Relaxed surfaces of TiTaO4 (P2/m)

Miller indices refer to the conventional cell with roughly a = 5.3 Å, b = 3.0 Å, c = 4.6 Å, beta = 90.2°. A slab's termination, or an adsorbate's site, needn't be the most stable one. Unless it was free, the lattice is the bulk crystal's, which may come from another functional.

A (001) slab (24 O, 6 Ta and 6 Ti atoms, net moment 6 μB), relaxed in r2SCAN+rVV10:
36
Lattice="6.154 0 0 3.028 5.3676 0 0 0 25.9748" pbc="T T F"
O 4.522 0.93 7.419
O 6.036 3.614 7.419
O 1.518 0.823 7.536
O 3.032 3.506 7.536
Ta 4.56 2.64 8.423
Ta 6.074 5.324 8.423
Ti 7.652 2.683 8.481
Ti 9.166 5.367 8.481
O 3.124 1.726 9.443
O 6.11 1.876 9.389
O 4.638 4.41 9.443
O 7.624 4.56 9.389
O 4.682 0.935 11.98
O 6.196 3.619 11.98
O 1.685 0.808 12.059
O 3.199 3.491 12.059
Ti 1.662 2.675 12.987
Ta 4.739 2.675 12.987
Ti 3.176 5.359 12.987
Ta 6.253 5.359 12.987
O 6.278 1.86 13.916
O 7.792 4.543 13.916
O 3.281 1.732 13.995
O 4.795 4.416 13.995
O 4.839 0.941 16.532
O 6.353 3.625 16.532
O 1.853 0.791 16.585
O 3.367 3.475 16.585
Ti 1.825 2.668 17.494
Ti 3.339 5.352 17.494
Ta 3.403 0.027 17.551
Ta 4.917 2.711 17.551
O 6.445 1.844 18.439
O 7.959 4.528 18.439
O 3.441 1.737 18.556
O 4.955 4.421 18.556
